Relaxed surfaces of AgInHg6O4Si4F24 (P1)

Miller indices refer to the conventional cell with roughly a = 7.1 Å, b = 6.8 Å, c = 14.3 Å, alpha = 58.3°, beta = 59.6°, gamma = 60.4°. A slab's termination, or an adsorbate's site, needn't be the most stable one. Unless it was free, the lattice is the bulk crystal's, which may come from another functional.

A (110) slab (3 Ag, 72 F, 18 Hg, 3 In, 12 O and 12 Si atoms), relaxed in r2SCAN with the first 45 atoms held:
120
Lattice="7.0186 0 0 0.0432 14.401 0 0 0 28.8842" pbc="T T F"
F 3.935 12.492 11.715
F 3.483 5.435 12.022
Hg 6.92 10.737 12.041
Hg 6.819 3.641 12.348
Hg 0.047 7.181 12.418
F 3.584 8.94 12.842
Ag 0.43 14.271 12.944
F 3.126 1.886 13.063
F 2.637 11.358 13.42
O 0.124 9.042 13.48
F 4.993 11.236 13.494
Si 3.856 12.503 13.505
F 5.093 13.633 13.479
F 2.739 13.713 13.456
F 4.712 4.263 13.683
Si 3.577 5.515 13.697
F 2.367 6.683 13.728
F 4.787 6.675 13.663
O 0.171 2.152 13.823
F 2.316 4.261 13.756
F 0.297 12.296 14.279
F 0.069 5.471 14.447
Hg 1.941 9.222 14.667
Hg 5.417 1.937 14.837
Hg 5.463 9.026 14.774
In 1.919 2.539 14.94
F 3.855 12.451 15.201
F 3.579 5.463 15.376
O 3.645 1.8 15.854
F 1.522 13.632 15.85
O 3.708 9.023 15.974
F 1.554 11.241 16.004
Si 0.333 12.455 15.959
F 6.161 13.646 15.952
F 5.867 4.306 16.131
Si 0.032 5.486 16.13
F 5.917 6.732 16.122
F 6.152 11.249 16.063
F 1.225 4.207 16.159
F 1.281 6.576 16.212
F 0.726 1.662 16.537
F 0.317 9.005 16.843
Hg 3.754 14.307 16.863
Hg 3.653 7.212 17.17
Hg 3.899 10.751 17.24
F 0.743 8.795 6.609
F 7.017 11.424 6.761
F 6.608 1.755 7.029
Hg 3.177 0.557 7.38
F 2.056 10.585 7.407
Si 0.32 10.039 7.486
F 5.733 9.606 7.553
Hg 3.267 3.18 7.671
Ag 3.861 10.973 8.411
F 0.911 0.573 8.594
F 0.914 3.029 8.641
O 3.176 5.145 8.579
F 5.543 0.428 8.729
Si 6.768 1.826 8.655
F 5.54 2.968 8.753
O 3.331 13.073 8.882
Hg 4.95 6.016 8.964
F 6.739 6.846 8.979
F 0.514 9.986 9.076
F 5.634 11.798 9.123
F 3.537 8.888 9.397
F 3.309 1.708 9.712
Hg 1.687 5.381 10
Hg 1.604 12.883 9.972
In 5.105 13.453 10.232
F 6.77 1.689 10.326
F 4.699 7.686 11.094
F 2.27 7.795 11.122
Si 3.538 8.904 11.107
F 4.808 10.046 11.054
F 2.399 10.166 11.092
O 6.96 12.752 11.181
F 2.054 3.062 11.254
O 0.043 5.431 11.286
F 2.052 0.659 11.371
Si 3.221 1.892 11.357
F 4.459 2.973 11.395
F 4.467 0.632 11.469
F 0.417 12.509 17.628
Ag 4.081 3.607 17.739
F 7.011 5.418 17.884
F 6.295 0.498 18.123
F 6.347 2.818 18.238
Si 0.478 1.617 18.281
O 3.905 12.608 18.342
F 1.685 0.461 18.376
F 1.645 2.818 18.477
F 1.567 7.795 18.471
F 6.143 7.812 18.498
Si 0.42 9.061 18.531
F 1.649 10.196 18.511
O 4.059 5.769 18.622
F 6.2 10.205 18.569
F 3.927 1.776 19.382
F 3.972 8.926 19.405
Hg 5.731 12.667 19.535
Hg 2.122 12.574 19.612
In 5.932 6.154 19.731
Hg 2.417 5.701 19.821
F 0.292 1.497 20.028
F 0.398 8.903 20.159
F 5.242 4.409 20.537
O 0.396 12.646 20.651
F 4.179 14.34 20.747
O 0.661 5.539 20.793
F 3.655 10.733 20.838
Hg 0.36 3.447 20.864
Si 3.631 1.534 20.973
F 2.91 3.074 21.033
F 4.744 7.386 20.977
Si 4.1 9.148 21.003
F 2.327 0.966 21.718
F 2.854 8.615 21.799
F 5.388 9.49 21.837
F 4.884 1.943 21.867

A (011) slab (2 Ag, 48 F, 12 Hg, 2 In, 8 O and 8 Si atoms), relaxed in r2SCAN with the first 47 atoms held:
80
Lattice="7.1302 0 0 -3.2337 11.6476 0 0 0 29.5994" pbc="T T F"
F 4.447 8.937 11.749
Hg 0.278 6.148 11.836
F -0.274 8.745 11.827
Hg 5.528 0.446 11.946
F 3.208 3.375 11.939
F 0.806 3.547 11.856
Hg 3.844 6.444 11.909
Si 1.932 2.479 12.506
F -1.424 10.719 12.642
O 1.97 6.894 12.922
F 0.703 1.466 13.013
F 5.531 2.891 13.068
F 3.064 1.325 13.194
Hg 1.725 9.087 13.278
F -1.579 7.091 13.547
O 1.956 11.17 13.743
F 1.938 3.326 13.962
F -0.365 4.75 13.988
F 4.331 4.732 13.971
F 4.234 8.88 14.403
Si 5.555 3.729 14.536
F -0.504 9.009 14.499
Ag -2.739 11.253 14.614
Hg 1.93 5.895 14.792
Si -1.662 7.929 15.05
F -0.465 2.615 15.125
F 4.285 2.615 15.097
In 4.009 0.508 15.155
F 4.286 6.83 15.597
F -0.435 6.888 15.622
F 1.917 8.355 15.624
F 5.506 4.485 16.038
O 2.116 0.762 16.051
Hg 1.663 2.807 16.434
F 0.771 10.351 16.375
F -1.714 8.729 16.531
F 3.161 10.201 16.517
O 1.791 4.958 16.695
F 5.293 0.932 16.864
Si 1.945 9.206 17.098
F 0.655 8.272 17.617
F 4.144 2.883 17.724
Hg 3.616 5.483 17.704
F 3.064 8.08 17.696
F -0.585 2.71 17.808
Hg 0.052 5.779 17.777
Hg -1.498 11.429 17.814
F 1.905 4.615 7.283
F 0.794 0.552 7.601
Si 2.262 4.089 8.711
F 2.715 2.518 8.778
F 3.83 4.546 8.809
F 0.645 3.401 8.977
In 0.702 1.203 9.397
F -1.418 9.085 9.752
F 1.872 5.154 9.889
O 5.96 1.57 10.299
F -2.601 11.035 10.538
Hg 5.56 3.588 10.601
F -0.121 10.871 10.687
F 1.979 1.609 11.03
O 5.562 5.638 10.989
Si -1.373 9.881 11.165
Si 5.285 1.762 18.375
F 1.917 10.026 18.54
O 5.305 6.208 18.727
F 4 0.905 18.964
Hg -1.904 8.314 18.984
F 6.381 0.754 19.05
F 1.851 6.293 19.352
O -1.609 10.255 19.466
F 5.314 2.754 19.915
Ag 0.455 9.403 20.221
F 2.374 4.343 20.546
Hg 4.801 4.723 20.521
F 0.131 5.345 20.716
Si 1.73 5.856 21.024
F 3.485 6.362 21.146
F 1.282 7.448 21.308
F 1.711 5.453 22.579

A (112) slab (2 Ag, 48 F, 12 Hg, 2 In, 8 O and 8 Si atoms), relaxed in r2SCAN with the first 32 atoms held:
80
Lattice="7.0186 0 0 -0.6439 12.071 0 0 0 25.8644" pbc="T T F"
F 3.703 4.661 10.917
F 2.547 6.789 10.897
F 1.327 4.743 10.98
Hg 2.525 9.439 11.043
F 4.363 2.105 11.083
F 2.008 2.172 11.133
F 3.124 0.019 11.174
Ag 6.718 2.917 11.27
F 6.058 6.042 11.45
F 0.247 8.14 11.387
F 4.845 8.093 11.433
Si 5.977 11.487 11.633
Si 2.511 5.454 11.922
F 0.792 0.211 12.508
F 5.43 0.137 12.58
F 6.063 10.158 12.703
F 3.759 6.044 12.841
F 1.377 6.21 12.912
F 2.439 4.034 12.952
O 2.602 9.709 13.168
O 6.503 3.587 13.623
Hg 2.38 11.879 13.657
Hg 6.132 5.661 13.925
Hg 0.923 8.666 13.934
Hg 4.419 8.869 14.026
Hg 4.73 2.647 14.061
O 2.957 1.752 14.563
In 1.232 2.927 14.604
O 6.186 7.706 14.653
F 0.039 1.124 14.863
F 0.453 11.018 14.93
F 5.116 11.151 14.983
F 5.311 5.091 7.178
O 5.963 11.498 7.574
O 2.549 5.371 8.027
Hg 6.425 1.406 8.202
Hg 4.309 10.422 8.301
Hg 0.66 10.541 8.338
Hg 2.435 7.36 8.433
Hg 0.808 4.417 8.454
O 2.463 9.428 8.838
In 4.383 4.583 8.88
F 3.211 2.798 9.045
O 6.188 3.306 8.967
F 4.22 0.649 9.131
F 1.908 0.82 9.167
F 0.164 6.715 9.424
F 5.955 8.693 9.362
F 4.814 6.622 9.469
Si 3.129 1.402 10.22
F 6.583 0.668 10.51
Si 6.052 7.411 10.513
F 0.175 10.73 10.677
F 4.778 10.688 10.709
F 4.137 4.866 15.116
F 1.693 4.95 15.113
F 2.952 6.96 15.135
Si 6.318 11.828 15.953
F 0.092 3.243 16.228
Si 2.951 5.613 16.193
F 4.209 8.917 16.321
F 1.475 9.194 16.691
F 1.236 0.494 16.784
F 5.784 0.615 16.805
Ag 3.515 0.613 16.936
F 2.915 4.148 16.966
F 6.291 10.583 17.013
F 4.236 6.22 17.085
F 1.795 6.294 17.106
Hg 5.8 8.066 17.3
F 2.839 10.651 17.948
F 5.114 2.833 18.121
F 6.475 5.037 18.202
Si 1.755 9.4 18.263
F 0.477 8.123 18.521
Si 6.274 3.621 18.827
F 0.568 2.783 18.864
F 2.825 8.462 18.936
F 0.894 10.318 19.22
F 5.818 3.837 20.309
